Relaxed point defects in GaCdNO (Pna21)

Each is one defect in a periodic cell, named by the atoms that it adds and removes. Nearby atoms may have rearranged, and its site needn't be the most stable one. Unless it was free, the lattice is the bulk crystal's, which may come from another functional.

O in place of one Ga atom (Cd16Ga15N16O17, charge +1), loosely relaxed in r2SCAN+rVV10:
64
Lattice="-5.8299 -6.8715 5.3505 5.8299 -6.8715 5.3505 -5.8299 6.8715 5.3505" pbc="T T T"
N -2.23 -1.046 2.154
N 0.672 -2.448 2.402
Ga -0.419 -0.899 2.687
O -3.183 -2.669 4.533
O -0.327 -0.711 4.613
N -0.787 -4.586 4.827
N -3.627 1.06 4.814
N 2.28 -5.861 4.898
N -3.988 -5.559 4.87
O -5.317 -5.58 5.069
Cd 0.531 -2.737 5.152
Ga 0.417 -5.958 5.345
Cd -5.271 -2.467 5.342
Ga -5.44 0.932 5.306
Ga -2.53 2.508 5.314
Ga 3.453 -4.469 5.352
Ga -2.537 -4.21 5.357
Cd -2.438 -0.708 5.359
Cd -5.365 4.205 5.499
O 0.299 -6.201 7.235
O -2.678 -4.127 7.233
O 3.342 -4.092 7.201
O -5.548 0.626 7.21
O -2.645 2.728 7.236
N 0.693 -2.498 7.332
N -2.283 -7.895 7.411
O -5.531 -6.18 7.462
N -5.214 -2.392 7.538
N -2.28 -1.087 7.515
N 0.633 -9.255 7.617
N -8.143 -1.012 7.687
Ga -3.289 -9.394 7.996
Ga 2.486 -9.339 7.981
Ga -0.483 -7.765 7.968
Cd 2.469 -6.086 7.974
Ga -3.382 -2.523 8.011
Ga -0.433 -1.082 7.956
Ga -6.288 -0.922 8.04
Cd -3.403 0.741 8.036
Cd -6.369 2.579 7.979
Cd -3.438 -6.125 8.076
Cd -6.228 -4.261 8.122
Cd -0.483 -4.218 8.06
O -0.294 -0.979 9.778
O -2.882 -9.727 9.863
O -0.377 -7.507 9.877
O -9.09 -2.79 9.886
O -3.282 -2.803 9.9
O -6.175 -0.655 9.932
N -0.278 -11.39 10.244
N -3.594 -5.888 10.306
N -0.709 -4.469 10.254
N -6.501 -4.462 10.354
Cd -2.274 -0.825 10.644
Cd -8.449 -0.73 10.588
Ga -5.437 -5.996 10.68
Ga -2.538 -4.37 10.677
Cd -5.375 -2.584 10.724
Cd -2.467 -7.709 10.78
O -5.601 -6.27 12.606
O -2.702 -4.106 12.596
Cd -6.298 -4.244 13.138
Ga -3.374 -9.44 13.33
Cd -3.487 -6.075 13.261

O in place of one Ga atom (Cd16Ga15N16O17, charge -1), loosely relaxed in r2SCAN+rVV10:
64
Lattice="-5.8299 -6.8715 5.3505 5.8299 -6.8715 5.3505 -5.8299 6.8715 5.3505" pbc="T T T"
N -2.211 -1.047 2.124
N 0.693 -2.449 2.308
Ga -0.43 -0.975 2.759
O -3.184 -2.658 4.525
O -0.386 -0.886 4.691
N -3.943 -5.525 4.817
N -0.773 -4.575 4.84
N -3.614 1.078 4.809
N 2.285 -5.834 4.907
Cd 0.585 -2.812 5.233
Ga 0.424 -5.961 5.334
Ga 3.543 -4.464 5.309
Ga -2.568 -4.252 5.337
Cd -5.334 -2.532 5.286
Ga -5.43 0.951 5.302
Ga -2.491 2.522 5.304
O -5.228 -5.429 5.435
Cd -2.485 -0.719 5.401
Cd -5.36 4.261 5.422
O 0.31 -6.203 7.229
O -2.644 -4.076 7.237
O 3.32 -4.095 7.181
O -5.53 0.654 7.21
O -2.604 2.742 7.216
N -2.256 -7.906 7.386
N 0.707 -2.516 7.398
N -5.185 -2.338 7.5
N 0.642 -9.275 7.584
N -2.277 -1.06 7.558
N -8.136 -0.99 7.643
Ga -0.456 -7.791 7.947
Ga -0.409 -1.044 7.905
Ga -3.275 -9.394 7.969
Ga 2.485 -9.341 7.968
Cd -3.326 -6.095 8.034
Cd 2.495 -6.083 7.967
Cd -6.233 -4.175 8.023
Ga -3.379 -2.498 8.023
Ga -6.289 -0.901 8.025
Cd -3.382 0.788 8.044
Cd -6.367 2.602 7.992
O -5.494 -6.182 8.082
Cd -0.483 -4.231 8.067
O -0.252 -0.88 9.734
O -2.951 -9.724 9.852
O -0.361 -7.478 9.853
O -9.056 -2.766 9.887
O -3.269 -2.788 9.916
O -6.182 -0.654 9.923
N -0.358 -11.379 10.134
N -3.556 -5.883 10.266
N -6.499 -4.464 10.265
N -0.695 -4.443 10.264
Ga -5.443 -6.044 10.425
Cd -2.237 -0.79 10.609
Cd -8.509 -0.641 10.571
Ga -2.532 -4.372 10.691
Cd -5.398 -2.619 10.724
Cd -2.462 -7.697 10.77
O -5.601 -6.332 12.4
O -2.675 -4.103 12.596
Cd -6.222 -4.37 13.234
Ga -3.339 -9.422 13.331
Cd -3.604 -6.072 13.348

O in place of one Ga atom (Cd16Ga15N16O17, charge -3), loosely relaxed in r2SCAN+rVV10:
64
Lattice="-5.8299 -6.8715 5.3505 5.8299 -6.8715 5.3505 -5.8299 6.8715 5.3505" pbc="T T T"
N -2.253 -1.086 2.191
N 0.635 -2.446 2.332
Ga -0.449 -0.935 2.707
O -3.17 -2.809 4.525
O -0.376 -0.669 4.612
N -0.612 -4.49 4.822
N -3.591 1.036 4.784
N 2.24 -5.798 5.037
N -3.471 -5.842 5.188
Cd 0.392 -2.633 5.279
Cd -2.517 -0.805 5.33
Ga -5.376 0.826 5.342
Ga -2.494 2.474 5.308
Ga 0.41 -5.959 5.38
Ga -2.398 -4.367 5.374
Ga 3.18 -4.207 5.391
Cd -5.285 -2.923 5.413
Cd -5.272 4.078 5.508
O -2.737 2.746 7.208
O 0.233 -6.244 7.276
O 3.226 -4.065 7.292
O -2.488 -3.992 7.269
O -5.43 0.612 7.251
N 0.706 -2.472 7.42
N 0.685 -9.284 7.509
O -5.708 -6.19 7.468
N -2.231 -0.988 7.494
N -2.247 -7.953 7.6
N -5.117 -2.403 7.609
N -8.095 -0.957 7.586
Cd -3.53 -6.058 7.676
Cd 2.439 -6.11 7.933
Ga 2.496 -9.424 7.956
Ga -0.387 -0.999 7.959
Ga -6.252 -0.938 7.997
Cd -6.375 2.542 7.974
Ga -3.347 -9.388 8.063
Ga -0.434 -7.871 8.064
Cd -6.285 -4.228 8.058
Cd -0.407 -4.211 8.146
Ga -3.268 -2.456 8.062
Cd -3.293 0.792 8.203
O -0.201 -1.185 9.761
N -0.992 -11.039 9.918
O -9.006 -2.797 9.89
O -3.105 -2.719 9.941
O -6.083 -0.663 9.898
O -3.308 -9.489 9.973
O -0.248 -7.65 9.966
N -3.584 -5.802 9.991
N -0.664 -4.588 10.313
N -6.471 -4.445 10.343
Ga -5.355 -5.969 10.593
Ga -2.515 -4.387 10.638
Cd -5.227 -2.595 10.642
Cd -2.45 -7.533 10.727
Cd -8.243 -0.851 10.727
Cd -1.918 -0.43 10.748
O -5.414 -6.323 12.469
O -2.692 -4.197 12.567
Cd -6.296 -4.282 13.082
Ga -3.347 -9.329 13.351
Cd -3.607 -6.076 13.753
O -6.508 -5.568 15.003

O in place of one Ga atom (Cd16Ga15N16O17, charge +2, atomic moments summing to 0.8 μB), loosely relaxed in r2SCAN+rVV10:
64
Lattice="-5.8299 -6.8715 5.3505 5.8299 -6.8715 5.3505 -5.8299 6.8715 5.3505" pbc="T T T"
N -2.231 -1.04 2.185
N 0.67 -2.445 2.39
Ga -0.414 -0.894 2.705
O -3.17 -2.663 4.557
O -0.323 -0.729 4.646
N -0.787 -4.592 4.832
N 2.272 -5.846 4.889
N -3.98 -5.586 4.864
N -3.629 1.055 4.867
O -5.315 -5.597 5.049
Cd 0.554 -2.762 5.152
Cd -5.285 -2.476 5.325
Cd -2.425 -0.71 5.307
Ga -5.459 0.933 5.322
Ga -2.523 2.522 5.322
Ga 0.415 -5.964 5.35
Ga 3.436 -4.46 5.355
Ga -2.531 -4.217 5.358
Cd -5.393 4.23 5.48
O 0.316 -6.205 7.238
O -2.67 -4.115 7.226
O 3.338 -4.105 7.201
O -5.557 0.628 7.219
O -2.644 2.736 7.235
N 0.694 -2.515 7.327
N -2.275 -7.891 7.406
O -5.527 -6.189 7.491
N -5.212 -2.39 7.525
N 0.64 -9.258 7.634
N -2.292 -1.06 7.551
N -8.14 -1.021 7.691
Ga -0.396 -1.076 7.893
Ga -3.284 -9.385 7.989
Ga 2.49 -9.344 7.992
Ga -0.479 -7.763 7.972
Cd 2.467 -6.082 8.007
Ga -3.401 -2.545 8.017
Ga -6.289 -0.925 8.04
Cd -3.441 0.79 8.039
Cd -6.37 2.585 7.988
Cd -3.429 -6.123 8.07
Cd -6.226 -4.264 8.108
Cd -0.482 -4.234 8.06
O -0.402 -0.99 9.725
O -2.882 -9.723 9.856
O -0.373 -7.504 9.879
O -9.116 -2.801 9.884
O -3.272 -2.795 9.896
O -6.146 -0.668 9.928
N -0.273 -11.397 10.24
N -3.586 -5.88 10.304
N -6.502 -4.464 10.346
N -0.698 -4.457 10.258
Cd -8.4 -0.759 10.585
Ga -5.424 -5.987 10.666
Ga -2.53 -4.369 10.676
Cd -5.367 -2.595 10.729
Cd -2.343 -0.811 10.682
Cd -2.463 -7.706 10.772
O -5.594 -6.261 12.594
O -2.691 -4.096 12.597
Cd -6.3 -4.239 13.134
Cd -3.467 -6.073 13.235
Ga -3.372 -9.443 13.328

O in place of one Ga atom (Cd16Ga15N16O17, charge -2, atomic moments summing to 0.8 μB), loosely relaxed in r2SCAN+rVV10:
64
Lattice="-5.8299 -6.8715 5.3505 5.8299 -6.8715 5.3505 -5.8299 6.8715 5.3505" pbc="T T T"
N -2.259 -1.106 2.188
N 0.646 -2.438 2.272
Ga -0.441 -0.934 2.662
O -3.132 -2.794 4.537
O -0.348 -0.702 4.58
N -0.593 -4.483 4.815
N -3.581 1.031 4.819
N 2.247 -5.868 5.002
N -3.513 -5.826 5.168
Cd 0.429 -2.641 5.327
Ga -2.506 2.487 5.324
Ga 0.407 -5.969 5.362
Ga -2.388 -4.378 5.359
Cd -5.22 -2.75 5.377
Cd -2.462 -0.792 5.35
Ga -5.377 0.872 5.356
Cd -5.317 4.196 5.416
Ga 3.151 -4.304 5.464
O -2.678 2.753 7.238
O 0.252 -6.246 7.262
O 3.205 -4.088 7.34
O -2.497 -4.002 7.259
O -5.455 0.62 7.256
O -5.716 -6.172 7.44
N 0.683 -2.487 7.492
N -2.242 -1 7.524
N 0.68 -9.269 7.553
N -2.254 -7.944 7.61
N -5.143 -2.411 7.596
N -8.102 -0.983 7.557
Cd -3.543 -6.055 7.664
Ga -3.355 -9.39 8.047
Ga 2.502 -9.44 7.981
Cd 2.442 -6.147 7.976
Ga -3.293 -2.479 8.034
Ga -0.397 -0.998 7.986
Ga -6.266 -0.934 7.991
Cd -6.363 2.584 7.96
Ga -0.447 -7.845 8.061
Cd -0.434 -4.258 8.137
Cd -6.283 -4.237 8.087
Cd -3.318 0.803 8.152
O -0.225 -0.944 9.808
O -9.001 -2.786 9.909
O -3.132 -2.74 9.93
O -6.103 -0.671 9.892
O -3.249 -9.596 9.96
O -0.252 -7.603 9.964
N -3.575 -5.817 9.98
N -0.86 -11.161 10.309
N -0.659 -4.536 10.329
N -6.464 -4.462 10.382
Ga -5.343 -6.009 10.572
Ga -2.517 -4.409 10.648
Cd -2.468 -7.573 10.702
Cd -5.248 -2.573 10.65
Cd -8.259 -0.823 10.738
Cd -2.147 -0.688 10.701
O -5.406 -6.369 12.457
O -2.711 -4.205 12.566
Cd -6.22 -4.283 12.897
Ga -3.352 -9.341 13.37
Cd -3.558 -6.106 13.727
O -6.466 -5.289 14.816

N in place of one Cd atom (Cd15Ga16N17O16, charge +1), loosely relaxed in r2SCAN+rVV10:
64
Lattice="-5.8299 -6.8715 5.3505 5.8299 -6.8715 5.3505 -5.8299 6.8715 5.3505" pbc="T T T"
N 0.593 -2.41 2.103
Ga -0.505 -0.95 2.572
O -3.257 -2.809 4.451
O -0.333 -0.794 4.489
N 2.226 -5.826 4.844
N -0.723 -4.499 4.776
N -3.622 -5.823 4.915
N -3.544 1.084 4.895
Cd -5.317 4.262 5.245
Ga 0.402 -5.925 5.293
Ga 3.34 -4.386 5.331
Cd -2.49 -0.839 5.298
Ga -2.413 2.533 5.338
Ga -5.441 -5.95 5.387
Ga -2.522 -4.349 5.353
Cd -5.338 -2.688 5.352
Cd 0.404 -2.732 5.432
Ga -5.368 0.953 5.36
O -5.71 -6.223 7.215
O 0.278 -6.187 7.205
O 3.244 -4.073 7.231
O -2.584 -3.936 7.161
O -2.575 3.008 7.219
O -5.535 0.683 7.255
N 0.512 -9.254 7.517
N 3.487 -7.951 7.489
N -5.177 -2.343 7.543
N -2.245 -0.927 7.516
N 0.662 -2.449 7.625
N -8.094 -0.997 7.632
Ga 2.375 -9.402 7.912
Ga -3.333 -2.433 7.937
Ga -0.409 -0.919 7.949
Cd -6.441 2.659 7.927
Ga -0.394 -7.71 8.048
Cd 2.468 -6.053 8.021
Cd -0.591 -4.279 8.046
Cd -6.207 -4.24 7.993
Cd -3.366 0.919 7.983
Ga -3.509 -9.323 8.107
N -2.487 -7.54 8.052
Ga -6.25 -0.892 8.051
N -2.569 -6.38 8.696
N -3.397 -6.042 9.716
O -3.232 -2.796 9.832
O -0.294 -0.633 9.846
O -0.246 -7.526 9.93
O -8.913 -2.71 9.947
O -3.257 -9.645 9.953
O -6.195 -0.67 9.97
N -0.679 -11.35 10.169
N -6.403 -4.54 10.208
N -0.643 -4.462 10.276
Ga -5.403 -6.106 10.496
Ga -2.482 -4.37 10.519
Cd -2.444 -0.791 10.636
Cd -5.351 -2.65 10.659
Cd -8.323 -0.703 10.769
Cd -2.285 -7.877 10.868
O -5.406 -6.281 12.405
O -2.834 -4.159 12.393
Cd -6.279 -4.331 13.325
Ga -3.33 -9.389 13.391
Cd -3.407 -6.056 13.458

N in place of one Cd atom (Cd15Ga16N17O16, charge +3), loosely relaxed in r2SCAN+rVV10:
64
Lattice="-5.8299 -6.8715 5.3505 5.8299 -6.8715 5.3505 -5.8299 6.8715 5.3505" pbc="T T T"
N 0.568 -2.435 2.063
N -2.306 -1.075 2.17
Ga -0.467 -0.933 2.584
Ga 2.204 -2.811 2.721
O -3.233 -2.834 4.477
O -0.268 -0.749 4.494
N 2.24 -5.804 4.825
N -0.698 -4.475 4.842
N -3.61 -5.822 4.88
N -3.557 1.038 4.86
Cd -5.343 4.265 5.202
Ga 0.426 -5.917 5.284
Ga 3.369 -4.393 5.318
Cd -2.483 -0.866 5.279
Ga -2.465 2.51 5.299
Ga -5.416 -5.961 5.386
Ga -2.511 -4.379 5.395
Cd -5.29 -2.707 5.379
Cd 0.423 -2.684 5.441
Ga -5.365 0.961 5.359
O -5.667 -6.227 7.214
O 0.299 -6.174 7.203
O -2.608 -4.04 7.221
O 3.259 -4.046 7.198
O -5.536 0.699 7.237
O -2.557 2.862 7.201
N 0.594 -9.303 7.496
N -5.148 -2.341 7.55
N -2.215 -0.999 7.474
N 0.688 -2.409 7.615
N -8.075 -0.991 7.66
Ga -3.308 -2.478 7.935
Ga 2.451 -9.418 7.951
N -2.7 -7.157 7.997
Cd 2.557 -6.008 8.001
Cd -6.183 -4.24 7.963
Cd -0.542 -4.228 7.975
Ga -6.214 -0.887 8.042
Ga -0.409 -0.915 7.971
Cd -3.364 0.775 7.986
Cd -6.445 2.62 8.01
Ga -0.054 -7.71 8.088
N -3.165 -6.488 8.833
N -3.569 -5.878 9.805
O -3.207 -9.623 9.859
O -0.3 -7.507 9.898
O -3.229 -2.753 9.852
O -8.966 -2.74 9.939
O -0.31 -0.628 9.856
O -6.152 -0.657 9.953
N -0.649 -11.34 10.202
N -6.474 -4.469 10.171
N -0.639 -4.491 10.186
Cd -8.314 -0.725 10.547
Ga -5.604 -6.025 10.606
Ga -2.384 -4.194 10.606
Cd -5.358 -2.642 10.64
Cd -2.439 -0.755 10.673
Cd -2.201 -7.995 10.906
O -2.768 -4.151 12.427
O -5.452 -6.237 12.452
Ga -3.321 -9.393 13.385
Cd -3.423 -6.049 13.408
Cd -6.276 -4.304 13.383

N in place of one Cd atom (Cd15Ga16N17O16, charge -1), loosely relaxed in r2SCAN+rVV10:
64
Lattice="-5.8299 -6.8715 5.3505 5.8299 -6.8715 5.3505 -5.8299 6.8715 5.3505" pbc="T T T"
N 0.617 -2.395 2.1
N -2.334 -1.095 2.152
Ga -0.495 -0.949 2.58
O -3.258 -2.808 4.444
O -0.315 -0.761 4.49
N -0.707 -4.502 4.784
N 2.226 -5.868 4.879
N -3.615 -5.822 4.907
N -3.535 1.087 4.909
Cd -5.313 4.256 5.239
Ga 0.394 -5.945 5.308
Ga -2.516 -4.349 5.332
Cd -2.467 -0.835 5.303
Ga -2.405 2.544 5.337
Ga -5.434 -5.936 5.375
Ga 3.332 -4.411 5.352
Cd -5.343 -2.676 5.36
Cd 0.389 -2.71 5.444
Ga -5.359 0.949 5.372
O -2.518 -3.813 7.098
O -5.768 -6.213 7.19
O 0.26 -6.212 7.221
O -2.57 2.997 7.226
O 3.237 -4.091 7.251
O -5.531 0.693 7.271
N 0.517 -9.255 7.518
N -2.234 -0.88 7.533
N 0.663 -2.442 7.642
N -5.165 -2.331 7.559
N -8.079 -1.032 7.579
Ga 2.375 -9.419 7.908
Ga -3.321 -2.392 7.941
Ga -0.394 -0.899 7.948
Cd -6.426 2.679 7.936
N -2.485 -7.573 8.019
Cd 2.446 -6.075 8.033
Cd -0.598 -4.292 8.035
Cd -6.209 -4.232 8.005
Cd -3.367 0.948 8.01
Ga -3.475 -9.316 8.116
Ga -0.448 -7.739 8.079
Ga -6.266 -0.89 8.053
N -2.863 -6.292 8.44
N -3.311 -6.133 9.746
O -3.213 -2.832 9.823
O -0.291 -0.624 9.849
O -0.216 -7.523 9.949
O -3.309 -9.722 9.958
O -8.915 -2.697 9.956
O -6.235 -0.661 9.969
N -0.688 -11.342 10.173
N -6.394 -4.525 10.216
N -0.636 -4.476 10.255
Ga -5.332 -6.068 10.48
Ga -2.482 -4.432 10.508
Cd -2.433 -0.831 10.647
Cd -5.347 -2.625 10.656
Cd -2.342 -7.861 10.785
Cd -8.354 -0.702 10.959
O -5.381 -6.268 12.403
O -2.803 -4.171 12.392
Cd -6.265 -4.335 13.32
Ga -3.322 -9.385 13.399
Cd -3.362 -6.093 13.459

N in place of one Cd atom (Cd15Ga16N17O16, charge +2, atomic moments summing to 0.8 μB), loosely relaxed in r2SCAN+rVV10:
64
Lattice="-5.8299 -6.8715 5.3505 5.8299 -6.8715 5.3505 -5.8299 6.8715 5.3505" pbc="T T T"
N 0.583 -2.412 2.088
N -2.33 -1.07 2.15
Ga -0.491 -0.935 2.572
O -3.244 -2.819 4.462
O -0.304 -0.779 4.489
N 2.227 -5.82 4.841
N -0.715 -4.487 4.799
N -3.621 -5.816 4.896
N -3.547 1.069 4.885
Cd -5.337 4.261 5.233
Ga 0.407 -5.919 5.296
Ga 3.345 -4.392 5.326
Cd -2.49 -0.849 5.289
Ga -2.432 2.526 5.331
Ga -5.432 -5.955 5.391
Ga -2.517 -4.361 5.374
Cd -5.313 -2.691 5.352
Cd 0.415 -2.714 5.425
Ga -5.365 0.956 5.36
O -5.664 -6.223 7.224
O 0.271 -6.171 7.209
O 3.243 -4.059 7.218
O -2.592 -4.002 7.201
O -5.535 0.7 7.249
O -2.566 2.962 7.216
N 0.526 -9.254 7.524
N -5.165 -2.338 7.536
N -2.235 -0.958 7.499
N 0.681 -2.413 7.607
N -8.082 -0.987 7.675
Ga 2.393 -9.394 7.929
Ga -3.323 -2.458 7.931
N -2.513 -7.506 8.041
Cd 2.482 -6.037 8.014
Cd -6.199 -4.236 7.97
Cd -0.548 -4.23 8.007
Ga -0.411 -0.909 7.961
Cd -3.362 0.872 7.985
Cd -6.44 2.654 7.96
Ga -3.532 -9.42 8.075
Ga -0.326 -7.697 8.061
Ga -6.221 -0.882 8.054
N -2.773 -6.494 8.742
N -3.437 -6.015 9.724
O -3.241 -2.784 9.835
O -3.238 -9.636 9.916
O -0.281 -7.513 9.929
O -8.943 -2.728 9.95
O -0.304 -0.631 9.853
O -6.172 -0.666 9.97
N -0.671 -11.345 10.194
N -6.431 -4.502 10.183
N -0.64 -4.479 10.221
Ga -5.513 -6.07 10.548
Ga -2.444 -4.3 10.542
Cd -2.449 -0.782 10.648
Cd -8.325 -0.709 10.625
Cd -5.355 -2.645 10.667
Cd -2.225 -7.976 10.923
O -5.432 -6.251 12.427
O -2.816 -4.143 12.394
Ga -3.326 -9.391 13.397
Cd -3.413 -6.037 13.432
Cd -6.282 -4.311 13.362

N in place of one Ga atom (Cd16Ga15N17O16, charge +2), loosely relaxed in r2SCAN+rVV10:
64
Lattice="-5.8299 -6.8715 5.3505 5.8299 -6.8715 5.3505 -5.8299 6.8715 5.3505" pbc="T T T"
N -2.236 -1.07 2.157
N 0.661 -2.421 2.434
Ga -0.426 -0.865 2.686
O -3.203 -2.797 4.56
O -0.358 -0.673 4.613
N -0.706 -4.592 4.785
N -3.625 1.001 4.817
N 2.301 -5.879 4.878
N -4.038 -5.562 4.939
N -5.155 -5.211 4.957
Cd 0.52 -2.68 5.124
Ga 0.456 -5.973 5.34
Cd -5.28 -2.351 5.264
Ga -5.44 0.968 5.307
Ga -2.548 2.463 5.305
Ga 3.248 -4.392 5.39
Ga -2.366 -4.19 5.44
Cd -2.448 -0.763 5.374
Cd -5.384 4.317 5.51
O 0.306 -6.192 7.226
O 3.325 -4.084 7.215
O -5.545 0.613 7.2
O -2.699 2.727 7.222
N -2.276 -7.895 7.339
O -2.629 -4.156 7.268
N 0.695 -2.466 7.314
O -5.535 -6.168 7.43
N -5.2 -2.435 7.444
N -2.263 -1.106 7.532
N 0.617 -9.267 7.754
N -8.117 -1.021 7.819
Cd -6.353 2.587 7.93
Ga -3.302 -9.372 7.964
Ga 2.496 -9.366 8
Ga -0.496 -7.739 7.966
Cd 2.472 -6.117 7.984
Ga -3.38 -2.54 8.001
Ga -6.227 -0.956 8.019
Ga -0.413 -1.041 7.969
Cd -3.398 0.725 8.019
Cd -3.449 -6.162 8.068
Cd -6.225 -4.26 8.138
Cd -0.426 -4.199 8.102
O -2.865 -9.668 9.847
O -0.216 -0.807 9.786
O -0.454 -7.428 9.864
O -9.149 -2.864 9.882
O -3.268 -2.791 9.893
O -6.02 -0.703 9.905
N -0.398 -11.58 10.244
N -3.586 -5.884 10.302
N -0.679 -4.403 10.294
N -6.505 -4.434 10.374
Cd -8.212 -0.939 10.505
Cd -2.227 -0.813 10.644
Ga -5.435 -5.977 10.674
Ga -2.521 -4.363 10.659
Cd -5.299 -2.61 10.801
Cd -2.478 -7.693 10.85
O -5.581 -6.241 12.6
O -2.708 -4.116 12.586
Cd -6.368 -4.231 13.064
Cd -3.462 -6.084 13.203
Ga -3.392 -9.443 13.348

Cd in place of one O atom (Cd17Ga16N16O15, charge +2), loosely relaxed in r2SCAN+rVV10:
64
Lattice="-5.8299 -6.8715 5.3505 5.8299 -6.8715 5.3505 -5.8299 6.8715 5.3505" pbc="T T T"
N 0.616 -2.294 2.255
N -2.246 -0.982 2.273
Ga -0.449 -0.839 2.799
O -3.258 -2.803 4.588
O -0.304 -0.624 4.7
N -3.717 -5.854 4.836
N -0.738 -4.539 4.815
N -3.646 1.032 4.823
N 2.23 -5.872 4.908
Ga 0.391 -5.96 5.318
Ga -2.538 -4.393 5.313
Ga 3.329 -4.401 5.309
Cd -5.409 -2.666 5.324
Cd 0.438 -2.719 5.263
Cd -2.529 -0.785 5.3
Ga -5.449 0.915 5.334
Ga -2.614 2.487 5.371
Cd -5.386 4.255 5.405
Cd -5.286 -5.733 6.611
O 0.254 -6.2 7.214
O -2.669 -4.196 7.227
O 3.253 -4.079 7.206
O -5.563 0.634 7.231
O -2.838 2.758 7.256
N 0.65 -2.499 7.443
N -2.243 -7.926 7.512
N -5.223 -2.478 7.538
N -2.343 -1.108 7.468
N 0.69 -9.22 7.595
N -8.08 -1.094 7.617
Ga -0.539 -1.148 7.871
Ga -3.396 -9.333 8.021
Ga -0.425 -7.767 8.015
Cd 2.391 -6.028 7.976
Ga -3.392 -2.586 7.97
Ga -6.246 -0.96 8.01
Cd -6.25 2.656 7.996
Ga 2.499 -9.339 8.063
Cd -0.496 -4.27 8.05
Cd -3.421 0.715 8.069
Cd -3.199 -6.132 8.325
Cd -6.449 -4.105 8.368
O -0.366 -0.754 9.762
O -3.204 -9.67 9.897
O -0.36 -7.536 9.918
O -9.094 -2.796 9.897
O -3.219 -2.774 9.879
O -6.146 -0.682 9.903
N -0.666 -11.428 10.146
N -0.684 -4.456 10.251
N -3.586 -5.838 10.466
N -6.543 -4.435 10.545
Ga -2.491 -4.307 10.721
Cd -5.29 -2.554 10.746
Cd -8.312 -0.807 10.661
Cd -2.454 -7.762 10.778
Ga -5.424 -5.93 10.843
Cd -2.424 -0.813 10.757
O -2.587 -4.006 12.606
O -5.559 -6.249 12.813
Cd -3.092 -6.023 13.243
Cd -6.534 -3.982 13.152
Ga -3.394 -9.412 13.347
Ga -5.453 -5.945 14.753

Cd in place of one O atom (Cd17Ga16N16O15, charge +4), loosely relaxed in r2SCAN+rVV10:
64
Lattice="-5.8299 -6.8715 5.3505 5.8299 -6.8715 5.3505 -5.8299 6.8715 5.3505" pbc="T T T"
N 0.652 -2.115 2.139
N -2.314 -0.994 2.239
Ga -0.695 -1.174 3.037
O -3.24 -2.773 4.584
N -0.717 -4.501 4.76
O -0.349 -0.695 4.787
N -3.652 1.032 4.776
N -3.67 -5.857 4.895
N 2.269 -5.819 4.953
Ga 0.433 -5.912 5.307
Ga -2.52 -4.357 5.332
Ga 3.333 -4.327 5.301
Cd -5.388 -2.638 5.337
Ga -5.442 0.876 5.302
Ga -2.599 2.478 5.313
Cd -5.4 4.104 5.253
Cd 0.435 -2.757 5.445
Cd -2.611 -0.759 5.445
Cd -4.581 -7.073 6.497
O 0.223 -6.153 7.195
O -2.583 -4.13 7.231
O 3.292 -4.052 7.205
O -5.492 0.654 7.201
O -2.868 2.808 7.196
N -2.304 -7.844 7.439
N 0.643 -9.181 7.49
N -5.13 -2.455 7.517
N 0.694 -2.415 7.584
N -2.271 -1.037 7.591
N -8.016 -1.058 7.684
Cd 2.379 -6.002 7.94
Cd -6.26 2.622 7.945
Ga -3.356 -9.323 8.047
Ga -0.449 -7.739 7.966
Ga -3.313 -2.544 8.001
Ga -0.458 -1.01 7.978
Ga -6.156 -0.935 7.971
Ga 2.407 -9.343 8.065
Cd -0.443 -4.224 8.063
Cd -3.384 0.792 8.113
Cd -6.348 -4.113 8.186
Cd -2.95 -5.966 8.433
O -3.296 -9.614 9.905
O -0.396 -7.538 9.869
O -9.076 -2.77 9.926
O -3.185 -2.779 9.903
O -5.972 -0.658 9.851
O -0.287 -0.652 9.906
N -0.748 -11.193 9.983
N -0.745 -4.534 10.256
N -6.544 -4.492 10.362
N -3.602 -5.855 10.495
Cd -8.044 -0.847 10.492
Cd -5.287 -2.625 10.663
Cd -2.432 -0.797 10.718
Cd -2.44 -7.766 10.828
Ga -2.528 -4.302 10.789
Ga -5.447 -5.951 10.851
O -2.606 -4.01 12.663
O -5.53 -6.142 12.867
Cd -6.535 -3.979 13.096
Cd -3.206 -6.047 13.246
Ga -3.323 -9.393 13.377
Ga -5.493 -5.746 15.023

Cd in place of one O atom (Cd17Ga16N16O15, charge +3, atomic moments summing to 0.7 μB), loosely relaxed in r2SCAN+rVV10:
64
Lattice="-5.8299 -6.8715 5.3505 5.8299 -6.8715 5.3505 -5.8299 6.8715 5.3505" pbc="T T T"
N 0.641 -2.279 2.214
N -2.257 -0.968 2.239
Ga -0.499 -0.951 2.827
O -3.241 -2.795 4.582
O -0.309 -0.64 4.689
N -3.705 -5.86 4.85
N -0.725 -4.536 4.79
N -3.655 1.031 4.816
N 2.235 -5.865 4.916
Ga 0.395 -5.964 5.311
Ga -2.521 -4.388 5.298
Ga 3.334 -4.398 5.318
Cd 0.456 -2.739 5.29
Cd -5.405 -2.64 5.287
Cd -2.545 -0.775 5.324
Ga -5.456 0.913 5.328
Ga -2.627 2.479 5.383
Cd -5.381 4.243 5.368
Cd -5.215 -5.586 6.636
O 0.249 -6.198 7.206
O -2.692 -4.209 7.214
O 3.246 -4.067 7.209
O -5.561 0.629 7.224
O -2.826 2.754 7.269
N -2.236 -7.93 7.496
N -5.227 -2.483 7.505
N 0.64 -2.497 7.458
N -2.355 -1.111 7.48
N 0.687 -9.227 7.612
N -8.086 -1.089 7.631
Ga -0.55 -1.144 7.87
Ga -3.378 -9.336 8.024
Ga -0.423 -7.762 8.009
Cd 2.382 -6.014 7.971
Cd -0.508 -4.274 8.045
Ga -3.398 -2.596 7.967
Ga -6.244 -0.953 8.007
Cd -6.238 2.65 7.974
Ga 2.5 -9.339 8.065
Cd -3.427 0.716 8.08
Cd -3.128 -6.151 8.354
Cd -6.505 -4.006 8.41
O -0.372 -0.771 9.759
O -3.198 -9.67 9.896
O -0.375 -7.53 9.909
O -9.08 -2.801 9.901
O -3.242 -2.784 9.874
O -6.133 -0.69 9.897
N -0.647 -11.437 10.192
N -0.697 -4.461 10.247
N -3.59 -5.844 10.465
N -6.553 -4.45 10.543
Ga -2.5 -4.302 10.721
Cd -8.302 -0.812 10.651
Cd -2.431 -0.818 10.721
Cd -2.455 -7.772 10.794
Ga -5.431 -5.943 10.838
Cd -5.295 -2.556 10.765
O -2.581 -4 12.607
O -5.568 -6.236 12.821
Cd -3.101 -6.016 13.234
Cd -6.521 -4.009 13.153
Ga -3.406 -9.407 13.356
Ga -5.452 -5.975 14.786
